Relaxed surfaces of Zr (P63/mmc)

Miller indices refer to the conventional cell with roughly a = 3.2 Å, c = 5.1 Å. A slab's termination, or an adsorbate's site, needn't be the most stable one. Unless it was free, the lattice is the bulk crystal's, which may come from another functional.

A (10-11) slab (Zr12), relaxed in r2SCAN+D4:
12
Lattice="3.2406 0 0 1.6203 5.8614 0 0 0 27.7298" pbc="T T F"
Zr 3.241 2.447 7.609
Zr 1.62 5.099 8.003
Zr 1.62 1.181 9.929
Zr 3.241 3.886 10.36
Zr 1.62 5.665 12.439
Zr 1.62 2.512 12.839
Zr 3.241 4.322 14.891
Zr 3.241 1.169 15.291
Zr 1.62 2.948 17.37
Zr 3.241 5.654 17.801
Zr 3.241 1.736 19.727
Zr 1.62 4.387 20.121

A (0001) slab (Zr6), relaxed in r2SCAN+D4:
6
Lattice="3.2406 0 0 -1.6203 2.8064 0 0 0 27.8647" pbc="T T F"
Zr 1.601 0.969 7.614
Zr -0.017 1.903 10.034
Zr 1.599 0.97 12.665
Zr -0.026 1.908 15.223
Zr 1.59 0.975 17.855
Zr -0.028 1.91 20.275

A (11-20) slab (Zr20), relaxed in r2SCAN+D4:
20
Lattice="5.1459 0 0 0 5.6128 0 0 0 29.5826" pbc="T T F"
Zr 1.286 1.734 7.646
Zr 3.859 3.879 7.646
Zr 3.859 0.896 9.147
Zr 1.286 4.717 9.147
Zr 1.286 1.86 10.744
Zr 3.859 3.753 10.744
Zr 3.859 0.937 12.355
Zr 1.286 4.676 12.355
Zr 1.286 1.864 13.973
Zr 3.859 3.749 13.973
Zr 3.859 0.942 15.61
Zr 1.286 4.671 15.61
Zr 1.286 1.869 17.228
Zr 3.859 3.744 17.228
Zr 3.859 0.946 18.838
Zr 1.286 4.666 18.838
Zr 1.286 1.91 20.436
Zr 3.859 3.703 20.436
Zr 3.859 1.072 21.937
Zr 1.286 4.541 21.937

A (10-10) slab (Zr12), relaxed in r2SCAN+D4:
12
Lattice="3.2406 0 0 0 5.1459 0 0 0 29.9676" pbc="T T F"
Zr 1.62 3.859 7.61
Zr 0 1.286 8.487
Zr 0 3.859 10.308
Zr 1.62 1.286 11.252
Zr 1.62 3.859 13.111
Zr 0 1.286 14.045
Zr 0 3.859 15.922
Zr 1.62 1.286 16.856
Zr 1.62 3.859 18.716
Zr 0 1.286 19.659
Zr 0 3.859 21.481
Zr 1.62 1.286 22.358

A (10-12) slab (Zr16), relaxed in r2SCAN+D4:
16
Lattice="3.2406 0 0 0 7.6147 0 0 0 28.9078" pbc="T T F"
Zr 1.62 7.52 7.739
Zr 1.62 3.217 8.174
Zr 0 5.607 9.465
Zr 0 1.261 9.97
Zr 1.62 3.605 11.339
Zr 1.62 6.799 11.897
Zr 0 1.57 13.2
Zr 0 4.723 13.826
Zr 1.62 7.118 15.082
Zr 1.62 2.657 15.708
Zr 0 5.043 17.011
Zr 0 0.621 17.569
Zr 1.62 2.966 18.938
Zr 1.62 6.234 19.443
Zr 0 1.009 20.734
Zr 0 4.321 21.169

A (20-23) slab (Zr28), relaxed in r2SCAN+D4:
28
Lattice="3.2406 0 0 1.6203 13.2968 0 0 0 29.3002" pbc="T T F"
Zr 1.62 0.063 7.832
Zr 1.62 3.346 7.794
Zr 3.241 6 8.581
Zr 3.241 9.4 8.783
Zr 3.241 1.778 9.862
Zr 1.62 11.811 9.852
Zr 1.62 4.416 10.693
Zr 1.62 7.606 10.789
Zr 3.241 10.056 11.935
Zr 1.62 0.031 12.069
Zr 3.241 2.636 12.923
Zr 3.241 5.816 13.062
Zr 1.62 8.309 14.049
Zr 1.62 11.522 14.225
Zr 1.62 0.856 15.075
Zr 1.62 4.069 15.251
Zr 3.241 6.562 16.238
Zr 3.241 9.741 16.377
Zr 1.62 12.347 17.232
Zr 3.241 2.322 17.365
Zr 1.62 4.771 18.512
Zr 1.62 7.962 18.607
Zr 1.62 0.566 19.448
Zr 3.241 10.6 19.438
Zr 3.241 2.978 20.518
Zr 3.241 6.378 20.719
Zr 1.62 9.032 21.506
Zr 1.62 12.315 21.468

A (11-22) slab (Zr22), relaxed in r2SCAN+D4:
22
Lattice="5.6128 0 0 0 6.0812 0 0 0 28.7107" pbc="T T F"
Zr 1.868 0.995 7.714
Zr 0.939 4.035 7.714
Zr 4.801 0.145 8.855
Zr 3.618 3.185 8.855
Zr 0.89 2.444 10.258
Zr 1.917 5.484 10.258
Zr 3.765 1.513 11.594
Zr 4.654 4.554 11.594
Zr 0.929 0.66 13.011
Zr 1.877 3.7 13.011
Zr 4.692 2.853 14.355
Zr 3.727 5.893 14.355
Zr 1.877 2.005 15.7
Zr 0.929 5.046 15.7
Zr 4.654 1.151 17.117
Zr 3.765 4.192 17.117
Zr 1.917 0.221 18.452
Zr 0.89 3.262 18.452
Zr 3.618 2.52 19.856
Zr 4.801 5.561 19.856
Zr 0.939 1.67 20.996
Zr 1.868 4.711 20.996

A (21-30) slab (Zr30), relaxed in r2SCAN+D4:
30
Lattice="5.1459 0 0 0 8.5738 0 0 0 30.2038" pbc="T T F"
Zr 1.286 6.79 7.715
Zr 3.859 4.759 8.028
Zr 1.286 1.179 8.587
Zr 3.859 7.916 8.963
Zr 1.286 4.252 9.686
Zr 3.859 2.474 9.962
Zr 1.286 7.39 10.726
Zr 3.859 5.506 11.031
Zr 1.286 1.815 11.713
Zr 3.859 8.552 12.112
Zr 1.286 4.899 12.806
Zr 3.859 3.051 13.127
Zr 1.286 7.965 13.881
Zr 3.859 6.112 14.207
Zr 1.286 2.454 14.915
Zr 3.859 0.608 15.289
Zr 1.286 5.524 15.996
Zr 3.859 3.67 16.323
Zr 1.286 0.011 17.077
Zr 3.859 6.737 17.398
Zr 1.286 3.084 18.092
Zr 3.859 1.247 18.491
Zr 1.286 6.13 19.173
Zr 3.859 4.246 19.478
Zr 1.286 0.588 20.242
Zr 3.859 7.384 20.518
Zr 1.286 3.72 21.241
Zr 3.859 1.883 21.616
Zr 1.286 6.876 22.176
Zr 3.859 4.846 22.488

A (11-21) slab (Zr20), relaxed in r2SCAN+D4:
20
Lattice="5.6128 0 0 2.8064 5.3949 0 0 0 29.6821" pbc="T T F"
Zr 6.616 3.327 7.756
Zr 1.724 0.14 8.362
Zr 3.647 2.685 9.003
Zr 7.527 5.215 9.866
Zr 6.596 2.232 10.568
Zr 4.659 4.658 11.322
Zr 3.744 1.729 12.148
Zr 7.479 4.193 12.925
Zr 0.947 1.25 13.661
Zr 4.668 3.705 14.445
Zr 3.751 0.759 15.237
Zr 1.86 3.214 16.021
Zr 0.941 0.271 16.757
Zr 4.676 2.735 17.534
Zr 6.567 5.2 18.36
Zr 1.824 2.232 19.114
Zr 3.699 4.643 19.817
Zr 4.772 1.779 20.68
Zr 6.696 4.324 21.32
Zr 1.803 1.137 21.926

A (20-21) slab (Zr24), relaxed in r2SCAN+D4:
24
Lattice="3.2406 0 0 1.6203 10.6675 0 0 0 30.1172" pbc="T T F"
Zr 1.62 0.813 7.67
Zr 1.62 8.928 7.806
Zr 1.62 5.915 8.886
Zr 3.241 3.137 9.19
Zr 3.241 0.247 10.272
Zr 3.241 8.21 10.348
Zr 3.241 5.239 11.491
Zr 1.62 2.504 11.844
Zr 3.241 10.157 12.921
Zr 1.62 7.437 13.117
Zr 1.62 4.489 14.264
Zr 3.241 1.756 14.497
Zr 1.62 9.446 15.621
Zr 3.241 6.713 15.853
Zr 3.241 3.765 17.001
Zr 1.62 1.046 17.196
Zr 3.241 8.698 18.273
Zr 1.62 5.963 18.626
Zr 3.241 0.288 19.845
Zr 1.62 2.993 19.769
Zr 1.62 8.066 20.927
Zr 3.241 5.287 21.231
Zr 3.241 2.274 22.311
Zr 3.241 10.389 22.447

A (10-13) slab (Zr22), relaxed in r2SCAN+D4:
22
Lattice="3.2406 0 0 1.6203 9.8673 0 0 0 30.8553" pbc="T T F"
Zr 3.241 9.122 8.169
Zr 1.62 2.758 8.804
Zr 1.62 6.658 8.826
Zr 3.241 0.533 10.287
Zr 3.241 4.718 10.548
Zr 3.241 7.88 11.381
Zr 1.62 2.497 12.051
Zr 1.62 5.546 13.091
Zr 3.241 0.057 13.357
Zr 3.241 3.108 14.622
Zr 3.241 7.634 14.811
Zr 1.62 0.706 16.045
Zr 1.62 5.232 16.233
Zr 1.62 8.283 17.498
Zr 3.241 2.794 17.765
Zr 3.241 5.843 18.805
Zr 1.62 0.46 19.474
Zr 1.62 3.622 20.307
Zr 1.62 7.807 20.569
Zr 3.241 1.682 22.029
Zr 3.241 5.582 22.051
Zr 3.241 9.085 22.686

A (11-23) slab (Zr26), relaxed in r2SCAN+D4:
26
Lattice="5.6128 0 0 2.8064 7.0787 0 0 0 29.7234" pbc="T T F"
Zr 0.874 1.595 7.736
Zr 7.402 4.519 8.236
Zr 3.665 0.575 8.836
Zr 4.743 3.508 9.238
Zr 3.642 6.444 9.75
Zr 1.9 2.434 10.496
Zr 6.515 5.452 11.033
Zr 4.738 1.333 11.618
Zr 3.747 4.317 12.198
Zr 1.851 0.216 12.781
Zr 6.557 3.202 13.402
Zr 7.489 6.191 14.013
Zr 3.726 2.097 14.573
Zr 4.693 5.078 15.15
Zr 0.93 0.984 15.71
Zr 1.863 3.973 16.321
Zr 6.568 6.959 16.943
Zr 4.673 2.858 17.526
Zr 3.682 5.842 18.105
Zr 1.904 1.723 18.69
Zr 6.519 4.741 19.227
Zr 4.777 0.731 19.973
Zr 3.676 3.667 20.485
Zr 4.754 6.599 20.887
Zr 6.631 2.656 21.488
Zr 7.545 5.58 21.987
